Relaxed point defects in Mg2ZnS3 (Cmc21)

Each is one defect in a periodic cell, named by the atoms that it adds and removes. Nearby atoms may have rearranged, and its site needn't be the most stable one. Unless it was free, the lattice is the bulk crystal's, which may come from another functional.

One S vacancy (Mg24S35Zn12, charge +2), relaxed in r2SCAN+rVV10:
71
Lattice="11.8345 0 0 0 0 12.7307 5.9172 -10.2448 6.3654" pbc="T T T"
S 11.844 -1.082 2.34
S 3.985 -1.205 2.418
S 7.823 -1.152 2.443
Mg 1.951 -2.293 3.219
Zn 5.921 -2.312 3.183
Mg 9.861 -2.288 3.174
Mg 7.875 -7.977 5.346
S 11.833 -5.761 5.539
S 5.913 -2.321 5.516
S 13.742 -9.077 5.643
S 4.002 -5.649 5.625
S 7.819 -5.608 5.63
S 1.905 -2.242 5.64
S 9.927 -2.225 5.611
Mg 15.786 -7.964 6.331
Zn 11.842 -7.929 6.341
Mg 9.892 -4.551 6.345
Zn 5.889 -4.501 6.33
Mg 13.784 -4.568 6.368
Mg 3.953 -1.189 6.4
Mg 7.874 -1.143 6.356
Zn 11.835 -1.142 6.378
S 11.831 -7.853 8.693
S 5.864 -4.466 8.68
S 11.867 -1.063 8.701
S 15.886 -7.959 8.79
S 9.955 -4.567 8.798
S 13.737 -4.595 8.809
S 3.99 -1.195 8.822
S 7.83 -1.188 8.802
Mg 13.811 -9.05 9.486
Zn 5.901 -2.277 9.546
Mg 9.917 -2.22 9.531
Zn 11.849 -5.693 9.601
Mg 3.941 -5.645 9.594
Mg 1.948 -2.288 9.573
Zn 5.465 -9.407 9.759
Mg 10.342 -9.348 9.76
Mg 7.863 -5.114 9.752
S 13.732 -9.075 11.934
S 11.836 -5.774 11.911
S 5.93 -2.371 11.883
S 5.924 -9.163 11.951
S 4.004 -5.665 12.011
S 1.896 -2.253 12.008
S 9.904 -2.269 11.975
S 9.903 -9.067 12.077
S 7.825 -5.69 12.059
Mg 15.749 -7.976 12.75
Mg 13.785 -4.573 12.745
Mg 3.961 -1.178 12.697
Mg 7.868 -1.158 12.73
Zn 11.812 -1.16 12.711
Zn 11.874 -7.931 12.765
Mg 9.909 -4.571 12.757
Zn 5.886 -4.524 12.76
Mg 7.868 -7.986 12.858
S 11.878 -7.886 15.083
S 5.886 -4.471 15.078
S 15.826 -7.999 15.176
S 9.951 -4.592 15.178
S 13.733 -4.585 15.177
S 7.838 -7.987 15.366
Zn 5.816 -9.18 15.927
Mg 9.992 -9.14 15.893
Mg 13.797 -9.115 15.935
Mg 3.937 -5.674 15.919
Zn 11.852 -5.719 15.944
Mg 7.87 -5.553 15.904
S 5.862 -9.224 18.273
S 9.959 -9.1 18.348

One S vacancy (Mg24S35Zn12, charge -2), relaxed in r2SCAN+rVV10:
71
Lattice="11.8345 0 0 0 0 12.7307 5.9172 -10.2448 6.3654" pbc="T T T"
S 7.826 -1.186 2.441
S 4.012 -1.177 2.452
S 11.831 -0.906 2.458
Zn 5.92 -2.312 3.2
Mg 1.887 -2.183 3.243
Mg 9.935 -2.224 3.208
S 11.842 -5.763 5.544
S 7.799 -5.662 5.517
S 5.876 -2.346 5.543
S 3.961 -5.631 5.63
S 9.891 -2.296 5.629
S 1.757 -2.098 5.677
Mg 7.919 -7.982 6.25
Mg 9.842 -4.582 6.345
Mg 3.877 -1.154 6.326
Mg 7.888 -1.177 6.338
Zn 11.85 -7.956 6.352
Mg 15.817 -7.973 6.392
Zn 5.907 -4.546 6.355
Mg 13.753 -4.431 6.359
Zn 11.507 -0.519 6.481
S 7.99 -7.934 8.625
S 11.879 -7.911 8.698
S 5.933 -4.516 8.711
S 15.883 -8.019 8.814
S 9.931 -4.589 8.808
S 13.782 -4.592 8.82
S 4.002 -1.212 8.79
S 7.832 -1.19 8.807
S 11.84 -1.137 8.868
Mg 9.897 -9.079 9.527
Mg 13.844 -9.096 9.545
Zn 11.849 -5.715 9.524
Zn 5.92 -2.322 9.532
Mg 3.98 -5.737 9.585
Mg 7.898 -5.726 9.567
Mg 1.955 -2.287 9.623
Mg 9.886 -2.283 9.604
Zn 6.104 -8.638 10.119
S 11.869 -5.769 11.879
S 5.908 -2.384 11.885
S 9.869 -9.055 11.975
S 13.77 -9.086 11.987
S 4.042 -5.829 12.037
S 7.868 -5.679 12.016
S 1.923 -2.287 12.075
S 9.946 -2.246 12.054
Mg 7.528 -8.175 12.405
Mg 16.124 -8.376 12.619
Zn 11.835 -7.961 12.699
Zn 5.913 -4.599 12.695
Mg 9.91 -4.586 12.739
Mg 3.969 -1.155 12.735
Mg 7.869 -1.179 12.732
Mg 13.859 -4.641 12.765
Zn 11.853 -1.082 12.88
S 7.754 -8.048 14.988
S 15.848 -8.003 15.141
S 11.832 -7.9 15.056
S 5.894 -4.484 15.053
S 9.935 -4.583 15.177
S 13.74 -4.551 15.213
Mg 9.825 -9.099 15.78
Mg 7.859 -5.73 15.789
Zn 5.89 -9.176 15.923
Mg 13.81 -9.096 15.879
Mg 3.952 -5.7 15.907
Zn 11.835 -5.718 15.928
S 9.969 -9.101 18.242
S 5.929 -9.177 18.264
S 13.764 -9.091 18.338

One Zn vacancy (Mg24S36Zn11, charge -2), relaxed in r2SCAN+rVV10:
71
Lattice="11.8345 0 0 0 0 12.7307 5.9172 -10.2448 6.3654" pbc="T T T"
S 11.833 -1.055 2.344
S 4.004 -1.176 2.456
S 7.825 -1.176 2.454
Zn 5.913 -2.291 3.187
Mg 1.883 -2.218 3.167
Mg 9.948 -2.216 3.167
S 11.839 -5.77 5.532
S 5.92 -2.353 5.536
S 4.016 -5.674 5.617
S 7.825 -5.669 5.621
S 1.907 -2.262 5.635
S 9.939 -2.261 5.635
Mg 7.893 -1.151 6.336
Mg 3.949 -1.15 6.337
Zn 11.836 -7.956 6.386
Mg 9.875 -4.574 6.37
Mg 13.804 -4.576 6.369
Zn 5.918 -4.538 6.383
Zn 11.842 -1.028 6.372
Mg 7.856 -7.997 6.46
Mg 15.821 -8 6.464
S 11.829 -7.909 8.723
S 5.912 -4.471 8.723
S 11.831 -1.072 8.734
S 7.834 -7.992 8.819
S 15.825 -7.994 8.823
S 9.921 -4.576 8.813
S 13.742 -4.573 8.812
S 4.008 -1.166 8.795
S 7.822 -1.165 8.792
Mg 9.813 -9.054 9.527
Mg 13.845 -9.055 9.528
Mg 3.954 -5.749 9.524
Mg 7.871 -5.748 9.524
Zn 11.831 -5.723 9.537
Mg 1.951 -2.258 9.547
Mg 9.878 -2.26 9.546
Zn 5.914 -2.301 9.557
S 5.924 -9.2 11.867
S 11.839 -5.759 11.896
S 5.921 -2.336 11.905
S 9.934 -9.068 11.996
S 13.742 -9.068 11.999
S 4.01 -5.651 11.995
S 7.837 -5.651 11.996
S 1.922 -2.246 11.981
S 9.921 -2.246 11.98
Mg 7.806 -8.024 12.675
Zn 11.838 -7.95 12.736
Mg 15.873 -8.026 12.67
Mg 9.879 -4.562 12.735
Mg 13.801 -4.563 12.735
Zn 5.924 -4.536 12.728
Mg 3.955 -1.145 12.748
Mg 7.888 -1.145 12.746
Zn 11.839 -1.12 12.824
S 15.839 -8.003 15.15
S 11.831 -7.894 15.087
S 5.914 -4.481 15.081
S 7.828 -7.996 15.152
S 9.913 -4.585 15.183
S 13.752 -4.587 15.182
Zn 5.917 -9.128 15.925
Mg 9.864 -9.085 15.906
Mg 13.8 -9.085 15.908
Mg 3.962 -5.693 15.909
Mg 7.868 -5.687 15.912
Zn 11.83 -5.702 15.915
S 5.921 -9.187 18.246
S 9.923 -9.072 18.345
S 13.752 -9.071 18.348

One interstitial S atom (Mg24S37Zn12, charge -2), loosely relaxed in r2SCAN+rVV10:
73
Lattice="11.8345 0 0 0 0 12.7307 5.9172 -10.2448 6.3654" pbc="T T T"
S 11.822 -1.122 2.311
S 4.029 -1.271 2.484
S 7.793 -1.267 2.481
Zn 5.913 -2.427 3.219
Mg 1.939 -2.283 3.183
Mg 9.876 -2.288 3.184
S 3.871 -5.597 5.409
S 7.948 -5.594 5.418
S 11.828 -5.748 5.522
S 5.912 -2.414 5.557
S 1.911 -2.227 5.635
S 9.915 -2.23 5.634
S 9.833 -8.973 5.694
S 13.824 -8.973 5.695
Mg 9.879 -4.566 6.347
Mg 13.779 -4.565 6.341
Zn 11.829 -7.953 6.371
Zn 5.906 -4.647 6.448
Mg 3.991 -1.203 6.444
Mg 7.833 -1.206 6.446
Zn 11.83 -1.122 6.392
Mg 7.698 -7.854 6.537
Mg 15.952 -7.852 6.54
S 5.906 -6.605 7.686
S 11.822 -7.939 8.723
S 11.821 -1.139 8.718
S 9.855 -4.659 8.793
S 13.801 -4.65 8.786
S 5.908 -3.96 8.907
S 3.935 -1.008 8.873
S 7.876 -1.005 8.875
S 8.022 -8.275 9.023
S 15.626 -8.27 9.035
Mg 4.199 -5.756 9.333
Mg 7.616 -5.762 9.334
Zn 5.906 -9.164 9.536
Zn 11.832 -5.739 9.501
Mg 1.986 -2.309 9.525
Mg 9.823 -2.314 9.524
Mg 10.026 -9.249 9.688
Mg 13.619 -9.248 9.685
Zn 5.903 -1.926 9.749
S 5.91 -9.217 11.903
S 11.83 -5.787 11.858
S 7.786 -5.651 11.858
S 4.027 -5.65 11.854
S 9.898 -2.251 11.965
S 1.927 -2.246 11.967
S 5.911 -2.186 12.05
S 9.978 -9.117 12.102
S 13.676 -9.123 12.099
Mg 7.872 -7.978 12.602
Mg 15.779 -7.978 12.589
Mg 9.844 -4.589 12.621
Mg 13.81 -4.583 12.623
Zn 5.905 -4.475 12.613
Zn 11.829 -1.131 12.684
Zn 11.831 -7.924 12.832
Mg 3.904 -1.052 12.784
Mg 7.921 -1.054 12.78
S 5.906 -4.521 14.967
S 7.778 -7.986 15.057
S 15.868 -7.989 15.051
S 9.938 -4.577 15.063
S 13.703 -4.572 15.063
S 11.821 -7.868 15.161
Mg 3.927 -5.674 15.769
Mg 7.881 -5.674 15.779
Zn 5.903 -9.16 15.861
Zn 11.818 -5.671 15.913
Mg 9.788 -8.963 15.985
Mg 13.858 -8.959 15.985
S 5.905 -9.241 18.173

One interstitial S atom (Mg24S37Zn12, charge -1, atomic moments summing to 0.7 μB), loosely relaxed in r2SCAN+rVV10:
73
Lattice="11.8345 0 0 0 0 12.7307 5.9172 -10.2448 6.3654" pbc="T T T"
S 11.823 -1.15 2.321
S 4.022 -1.263 2.447
S 7.794 -1.262 2.448
Zn 5.907 -2.397 3.186
Mg 1.949 -2.298 3.178
Mg 9.864 -2.299 3.18
S 11.828 -5.75 5.521
S 3.938 -5.569 5.485
S 7.887 -5.568 5.487
S 5.911 -2.34 5.527
S 1.907 -2.227 5.629
S 9.919 -2.227 5.629
S 9.848 -8.98 5.675
S 13.811 -8.982 5.677
Zn 11.831 -7.947 6.368
Mg 9.886 -4.554 6.354
Mg 13.772 -4.555 6.351
Zn 5.913 -4.53 6.393
Mg 3.965 -1.163 6.411
Mg 7.858 -1.166 6.412
Zn 11.831 -1.125 6.403
Mg 7.741 -7.864 6.506
Mg 15.913 -7.864 6.512
S 5.909 -6.584 7.79
S 11.821 -7.924 8.717
S 11.822 -1.121 8.73
S 9.86 -4.655 8.797
S 13.793 -4.65 8.791
S 5.904 -4.045 8.805
S 3.929 -1.034 8.845
S 7.881 -1.034 8.846
S 7.974 -8.286 8.979
S 15.673 -8.29 8.985
Mg 4.123 -5.783 9.395
Mg 7.69 -5.78 9.396
Zn 11.829 -5.734 9.522
Mg 1.97 -2.312 9.536
Mg 9.84 -2.313 9.537
Zn 5.908 -9.241 9.587
Mg 10.014 -9.241 9.648
Mg 13.63 -9.24 9.647
Zn 5.903 -1.947 9.639
S 5.91 -9.212 11.926
S 11.828 -5.778 11.871
S 4.028 -5.656 11.879
S 7.792 -5.652 11.881
S 5.91 -2.237 11.946
S 1.921 -2.246 11.973
S 9.905 -2.244 11.974
S 9.958 -9.088 12.064
S 13.694 -9.091 12.063
Mg 7.867 -7.971 12.649
Mg 15.785 -7.974 12.648
Mg 13.807 -4.581 12.649
Zn 5.909 -4.491 12.635
Mg 9.85 -4.581 12.65
Mg 3.922 -1.073 12.742
Mg 7.899 -1.076 12.743
Zn 11.832 -1.123 12.703
Zn 11.829 -7.925 12.809
S 5.903 -4.511 14.984
S 7.778 -7.981 15.098
S 15.866 -7.989 15.101
S 11.82 -7.881 15.138
S 9.925 -4.597 15.095
S 13.718 -4.596 15.094
Mg 3.943 -5.673 15.814
Mg 7.864 -5.669 15.816
Zn 5.908 -9.154 15.894
Zn 11.82 -5.69 15.91
Mg 9.802 -8.98 15.968
Mg 13.838 -8.981 15.97
S 5.908 -9.209 18.219

One interstitial Mg atom (Mg25S36Zn12, charge +2), relaxed in r2SCAN+rVV10:
73
Lattice="11.8345 0 0 0 0 12.7307 5.9172 -10.2448 6.3654" pbc="T T T"
S 7.95 -1.104 2.331
S 11.775 -1.034 2.32
S 4.029 -1.141 2.442
Zn 5.912 -2.295 3.172
Mg 1.978 -2.25 3.177
Mg 9.882 -2.364 3.293
S 11.889 -5.792 5.543
S 4.031 -5.41 5.533
S 6.001 -2.284 5.488
S 7.856 -5.663 5.631
S 1.901 -2.178 5.603
S 13.869 -9.139 5.73
S 9.947 -2.252 5.691
Mg 15.826 -7.669 6.117
Mg 3.998 -1.13 6.312
Mg 7.914 -7.98 6.367
Zn 11.873 -7.949 6.42
Mg 9.922 -4.598 6.398
Zn 6.009 -4.455 6.351
Mg 13.767 -4.487 6.36
Mg 7.914 -1.132 6.439
Zn 11.844 -1.087 6.407
Mg 15.777 -10.241 7.396
S 15.845 -8.076 8.672
S 11.836 -7.883 8.739
S 5.93 -4.516 8.675
S 4.022 -1.162 8.747
S 7.84 -7.996 8.804
S 9.947 -4.57 8.845
S 13.76 -4.611 8.792
S 11.835 -1.055 8.752
S 7.82 -1.182 8.885
Mg 3.975 -5.688 9.514
Mg 1.991 -2.271 9.459
Zn 5.873 -2.339 9.48
Zn 5.979 -9.064 9.631
Mg 9.886 -9.065 9.583
Mg 13.741 -9.038 9.644
Mg 7.895 -5.668 9.555
Zn 11.844 -5.702 9.579
Mg 9.89 -2.254 9.568
S 5.75 -2.463 11.815
S 5.918 -9.157 11.93
S 11.836 -5.753 11.909
S 2.002 -2.306 11.917
S 9.946 -9.04 12.009
S 4.023 -5.74 11.957
S 7.861 -5.646 11.995
S 13.764 -9.064 12.051
S 9.912 -2.15 12.078
Mg 7.629 -1.315 12.563
Zn 12.042 -1.23 12.644
Zn 5.916 -4.61 12.709
Mg 13.822 -4.626 12.701
Mg 3.959 -1.125 12.74
Mg 7.895 -7.969 12.762
Mg 15.807 -8.002 12.824
Zn 11.844 -7.923 12.777
Mg 9.899 -4.562 12.767
S 5.976 -4.438 15.038
S 11.867 -7.903 15.116
S 13.724 -4.543 15.132
S 7.817 -8.016 15.214
S 9.947 -4.617 15.198
S 15.851 -7.961 15.282
Mg 3.974 -5.573 15.831
Zn 5.921 -9.137 15.948
Mg 9.897 -9.099 15.9
Mg 7.884 -5.692 15.923
Zn 11.868 -5.732 15.937
Mg 13.802 -9.102 15.954
S 5.87 -9.207 18.353
S 9.977 -9.072 18.353

One interstitial Mg atom (Mg25S36Zn12, charge +1, atomic moments summing to 0.4 μB), loosely relaxed in r2SCAN+rVV10:
73
Lattice="11.8345 0 0 0 0 12.7307 5.9172 -10.2448 6.3654" pbc="T T T"
Mg 9.976 -0.01 1.316
S 4.049 -1.155 2.442
S 7.912 -1.138 2.405
S 11.861 -1.083 2.359
Mg 2.033 -2.29 3.195
Zn 5.939 -2.298 3.22
Mg 9.887 -2.387 3.287
S 11.824 -5.705 5.529
S 5.947 -2.323 5.544
S 4.023 -5.571 5.588
S 7.823 -5.643 5.623
S 1.915 -2.213 5.621
S 9.934 -2.224 5.679
Mg 15.716 -7.886 6.177
Zn 11.755 -7.88 6.327
Mg 7.865 -7.963 6.354
Mg 9.868 -4.558 6.381
Zn 5.943 -4.495 6.378
Mg 13.789 -4.536 6.357
Mg 3.98 -1.137 6.354
Mg 7.882 -1.135 6.41
Zn 11.851 -1.11 6.41
S 11.814 -7.872 8.683
S 5.93 -4.489 8.711
S 11.865 -1.062 8.742
S 7.835 -7.99 8.803
S 15.85 -8.011 8.788
S 9.93 -4.587 8.811
S 13.751 -4.606 8.794
S 4.038 -1.164 8.789
S 7.85 -1.174 8.845
Mg 9.89 -9.074 9.546
Mg 2.002 -2.277 9.498
Zn 5.926 -2.311 9.53
Mg 9.911 -2.273 9.549
Mg 13.708 -9.036 9.614
Mg 7.885 -5.666 9.56
Zn 11.828 -5.707 9.551
Mg 3.973 -5.648 9.557
Zn 6.009 -9.071 9.663
S 5.928 -9.173 11.947
S 11.861 -5.777 11.882
S 5.935 -2.369 11.871
S 2.04 -2.297 11.949
S 9.933 -9.067 11.978
S 13.759 -9.063 12.028
S 4.04 -5.676 11.99
S 7.838 -5.655 11.994
S 9.992 -2.275 11.997
Zn 12.009 -1.209 12.577
Mg 7.854 -1.102 12.573
Mg 7.9 -7.968 12.745
Zn 11.826 -7.941 12.738
Mg 9.907 -4.6 12.72
Mg 13.814 -4.613 12.721
Zn 5.936 -4.532 12.736
Mg 4.033 -1.133 12.733
Mg 15.808 -7.974 12.777
S 11.821 -7.882 15.059
S 5.946 -4.45 15.071
S 7.84 -8.001 15.176
S 15.867 -7.989 15.216
S 9.933 -4.625 15.163
S 13.736 -4.585 15.158
Zn 5.953 -9.125 15.924
Mg 9.89 -9.094 15.912
Mg 13.772 -9.068 15.868
Mg 7.872 -5.686 15.913
Zn 11.843 -5.735 15.936
Mg 3.979 -5.638 15.877
S 5.92 -9.197 18.288
S 13.623 -8.978 18.276
S 9.888 -9.068 18.352

One interstitial Zn atom (Mg24S36Zn13, charge +1, atomic moments summing to 0.6 μB), relaxed in r2SCAN+rVV10:
73
Lattice="11.8345 0 0 0 0 12.7307 5.9172 -10.2448 6.3654" pbc="T T T"
S 11.811 -1.058 2.349
S 7.824 -1.212 2.441
S 4.016 -1.178 2.454
Zn 5.914 -2.321 3.213
Mg 9.878 -2.284 3.197
Mg 1.945 -2.244 3.177
S 11.824 -5.757 5.531
S 5.923 -2.335 5.544
S 7.838 -5.658 5.639
S 4.06 -5.629 5.601
S 1.915 -2.196 5.621
S 9.934 -2.237 5.635
Zn 11.805 -7.974 6.286
Mg 15.833 -7.99 6.264
Mg 13.818 -4.513 6.261
Mg 7.877 -7.974 6.371
Mg 9.877 -4.556 6.364
Zn 5.949 -4.508 6.368
Mg 7.88 -1.174 6.396
Mg 3.976 -1.14 6.38
Zn 11.83 -1.106 6.385
Zn 13.816 -6.846 7.798
S 5.936 -4.468 8.712
S 11.829 -1.074 8.72
S 7.804 -7.993 8.815
S 15.787 -7.986 8.815
S 11.844 -7.906 8.759
S 9.917 -4.584 8.813
S 13.747 -4.603 8.828
S 4.011 -1.184 8.821
S 7.826 -1.189 8.825
Zn 5.946 -9.164 9.595
Mg 9.82 -9.126 9.578
Mg 7.869 -5.671 9.569
Mg 4.05 -5.629 9.645
Zn 5.92 -2.301 9.578
Mg 9.878 -2.259 9.567
Mg 1.953 -2.213 9.579
Mg 13.784 -9.219 9.664
Zn 11.751 -5.673 9.662
S 5.909 -9.168 11.915
S 5.913 -2.367 11.908
S 9.929 -9.062 12.002
S 11.842 -5.769 11.952
S 4.009 -5.664 12.049
S 7.825 -5.657 12.003
S 1.911 -2.256 12.01
S 9.937 -2.259 12.002
S 13.749 -9.081 12.061
Mg 7.873 -7.976 12.748
Mg 3.97 -1.174 12.745
Mg 7.876 -1.192 12.729
Zn 11.833 -1.125 12.743
Zn 11.83 -7.954 12.774
Mg 15.802 -7.987 12.783
Mg 9.87 -4.571 12.757
Mg 13.794 -4.563 12.775
Zn 5.93 -4.529 12.767
S 11.827 -7.9 15.106
S 5.926 -4.483 15.093
S 7.82 -8.009 15.183
S 15.846 -8.013 15.216
S 9.918 -4.598 15.191
S 13.74 -4.577 15.209
Zn 5.925 -9.143 15.931
Mg 9.869 -9.101 15.913
Mg 13.783 -9.111 15.899
Mg 3.972 -5.674 15.895
Mg 7.868 -5.688 15.929
Zn 11.825 -5.715 15.914
S 5.949 -9.198 18.269
S 13.74 -9.119 18.347
S 9.911 -9.095 18.363

S in place of one Mg atom (Mg23S37Zn12, charge +2), loosely relaxed in r2SCAN+rVV10:
72
Lattice="11.8345 0 0 0 0 12.7307 5.9172 -10.2448 6.3654" pbc="T T T"
S 4.006 -1.19 2.442
S 11.837 -1.057 2.367
S 7.824 -1.159 2.451
Mg 1.958 -2.264 3.213
Zn 5.93 -2.305 3.172
Mg 9.861 -2.262 3.191
S 11.831 -5.775 5.504
S 5.97 -2.395 5.519
S 3.954 -5.645 5.586
S 9.926 -2.281 5.633
S 1.923 -2.224 5.645
S 7.706 -5.888 5.742
Mg 4.001 -1.139 6.324
S 7.791 -7.933 6.386
Zn 11.916 -7.915 6.388
Mg 15.714 -7.909 6.405
Mg 9.958 -4.58 6.411
Mg 13.748 -4.543 6.368
Mg 7.894 -1.15 6.381
Zn 11.839 -1.119 6.368
Zn 5.673 -4.453 6.479
S 7.742 -7.945 8.691
S 11.836 -7.864 8.706
S 11.834 -1.039 8.724
S 15.804 -7.971 8.818
S 9.92 -4.578 8.82
S 13.722 -4.573 8.804
S 5.867 -4.477 8.751
S 4.031 -1.178 8.771
S 7.827 -1.178 8.813
Mg 9.927 -9.116 9.476
Mg 1.973 -2.245 9.512
Zn 5.771 -9.17 9.574
Mg 13.758 -9.092 9.571
Mg 3.908 -5.659 9.605
Zn 11.837 -5.701 9.585
Mg 7.856 -5.561 9.571
Zn 5.919 -2.274 9.57
Mg 9.881 -2.239 9.553
S 5.931 -9.17 11.88
S 9.936 -9.059 11.91
S 11.826 -5.738 11.904
S 5.957 -2.366 11.902
S 13.747 -9.075 12.003
S 4.002 -5.652 12.028
S 7.838 -5.66 11.987
S 1.939 -2.21 11.962
S 9.971 -2.181 12.001
Mg 7.905 -7.99 12.704
Mg 15.793 -7.979 12.737
Zn 11.84 -7.923 12.709
Zn 5.918 -4.539 12.742
Mg 9.886 -4.534 12.746
Mg 13.781 -4.541 12.721
Mg 4.004 -1.2 12.74
Mg 7.884 -1.144 12.747
Zn 11.902 -1.174 12.793
S 11.842 -7.881 15.047
S 5.919 -4.491 15.093
S 7.87 -8.033 15.151
S 15.851 -7.997 15.194
S 9.893 -4.593 15.211
S 13.713 -4.558 15.157
Zn 5.942 -9.094 15.802
Mg 7.854 -5.731 15.812
Mg 9.932 -9.116 15.867
Mg 13.778 -9.096 15.886
Mg 3.926 -5.653 15.862
Zn 11.833 -5.716 15.892
S 5.964 -9.067 18.311
S 10.067 -9.118 18.32
S 13.771 -9.081 18.334

S in place of one Mg atom (Mg23S37Zn12, charge +4), relaxed in r2SCAN+rVV10:
72
Lattice="11.8345 0 0 0 0 12.7307 5.9172 -10.2448 6.3654" pbc="T T T"
S 11.853 -1.122 2.402
S 4.004 -1.207 2.462
S 7.835 -1.148 2.483
Zn 5.951 -2.305 3.182
Mg 9.844 -2.302 3.207
Mg 1.981 -2.302 3.274
S 11.849 -5.748 5.467
S 5.975 -2.389 5.524
S 6.282 -9.02 5.647
S 3.982 -5.67 5.566
S 9.931 -2.285 5.639
S 9.595 -8.89 5.745
S 7.818 -6.025 5.743
S 1.956 -2.226 5.687
S 7.874 -7.989 6.366
Mg 15.778 -7.924 6.379
Mg 10.031 -4.548 6.449
Mg 13.786 -4.547 6.357
Mg 7.903 -1.156 6.393
Mg 4.018 -1.122 6.361
Zn 11.852 -1.144 6.355
Zn 12.198 -7.704 6.516
Zn 5.567 -4.38 6.519
S 7.827 -8.004 8.455
S 11.859 -7.861 8.737
S 11.839 -1.082 8.71
S 15.818 -7.987 8.787
S 9.958 -4.579 8.836
S 13.745 -4.613 8.788
S 5.853 -4.468 8.757
S 4.028 -1.156 8.827
S 7.828 -1.193 8.82
Mg 10.008 -9.168 9.51
Mg 7.87 -5.518 9.506
Mg 1.977 -2.288 9.473
Zn 5.608 -9.299 9.627
Mg 13.781 -9.095 9.614
Mg 3.92 -5.68 9.626
Zn 11.865 -5.686 9.622
Zn 5.93 -2.267 9.586
Mg 9.875 -2.241 9.555
S 5.926 -9.18 11.877
S 9.934 -9.054 11.918
S 11.818 -5.753 11.925
S 7.817 -5.639 11.915
S 1.915 -2.28 11.929
S 5.914 -2.303 11.913
S 13.745 -9.076 12.037
S 4.027 -5.664 12.038
S 9.934 -2.164 12.003
Mg 7.901 -7.953 12.634
Zn 11.839 -7.93 12.73
Mg 13.792 -4.605 12.727
Zn 5.922 -4.509 12.719
Mg 9.865 -4.543 12.711
Mg 15.785 -7.977 12.756
Mg 3.912 -1.329 12.81
Mg 7.859 -1.144 12.797
Zn 11.891 -1.443 12.888
S 7.827 -7.991 15.079
S 11.818 -7.9 15.087
S 5.925 -4.466 15.072
S 15.834 -8.004 15.228
S 9.901 -4.6 15.178
S 13.725 -4.566 15.158
Zn 5.926 -9.124 15.525
Mg 9.846 -9.08 15.737
Mg 7.856 -5.699 15.742
Zn 11.836 -5.711 15.843
Mg 3.948 -5.641 15.842
Mg 13.761 -9.123 15.878
S 13.763 -9.08 18.342

S in place of one Mg atom (Mg23S37Zn12, charge -2), relaxed in r2SCAN+rVV10:
72
Lattice="11.8345 0 0 0 0 12.7307 5.9172 -10.2448 6.3654" pbc="T T T"
S 11.802 -1.152 2.294
S 4.013 -1.168 2.418
S 7.831 -1.174 2.445
Zn 5.913 -2.289 3.215
Mg 9.861 -2.296 3.217
Mg 1.961 -2.238 3.175
S 7.881 -5.578 5.543
S 5.911 -2.313 5.547
S 9.934 -8.994 5.606
S 11.898 -5.758 5.551
S 4.049 -5.632 5.63
S 9.935 -2.271 5.648
S 1.932 -2.24 5.621
S 13.872 -9.013 5.684
Zn 11.846 -8.003 6.308
Mg 9.878 -4.624 6.329
Zn 6.034 -4.546 6.307
Zn 11.834 -1.103 6.349
Mg 13.835 -4.562 6.368
Mg 7.889 -1.171 6.384
Mg 3.968 -1.14 6.399
Mg 15.995 -7.922 6.498
S 6.611 -8.393 6.777
S 11.859 -7.89 8.691
S 5.919 -4.431 8.693
S 11.848 -1.078 8.688
S 9.981 -4.566 8.791
S 13.762 -4.564 8.815
S 4.008 -1.138 8.833
S 7.84 -1.143 8.835
S 15.725 -7.956 8.929
Zn 5.954 -9.083 9.12
Mg 9.943 -9.094 9.547
S 7.907 -7.899 9.491
Mg 9.894 -2.262 9.525
Mg 1.966 -2.246 9.545
Mg 13.741 -9.108 9.604
Zn 11.857 -5.733 9.553
Mg 3.991 -5.636 9.57
Mg 7.894 -5.543 9.58
Zn 5.912 -2.274 9.578
S 5.83 -9.266 11.796
S 11.873 -5.785 11.906
S 5.907 -2.279 11.917
S 10.045 -9.107 12.013
S 13.762 -9.088 12.041
S 4.063 -5.634 12.011
S 7.813 -5.522 12.035
S 9.863 -2.353 11.962
S 1.965 -2.289 11.986
Mg 7.856 -7.98 12.205
Mg 15.848 -7.994 12.684
Mg 13.834 -4.596 12.741
Zn 11.814 -1.343 12.706
Mg 7.895 -1.106 12.723
Mg 3.953 -1.004 12.69
Zn 11.88 -7.958 12.81
Mg 9.906 -4.629 12.768
Zn 5.924 -4.436 12.796
S 7.883 -7.974 14.901
S 15.876 -7.981 15.132
S 11.882 -7.889 15.133
S 5.924 -4.462 15.117
S 9.969 -4.607 15.187
S 13.778 -4.574 15.178
Zn 6.052 -9.065 15.719
Mg 3.987 -5.682 15.931
Mg 7.892 -5.73 15.906
Mg 13.854 -9.063 15.978
Mg 9.846 -9.025 15.95
Zn 11.876 -5.707 15.961
S 5.677 -9.525 18.01
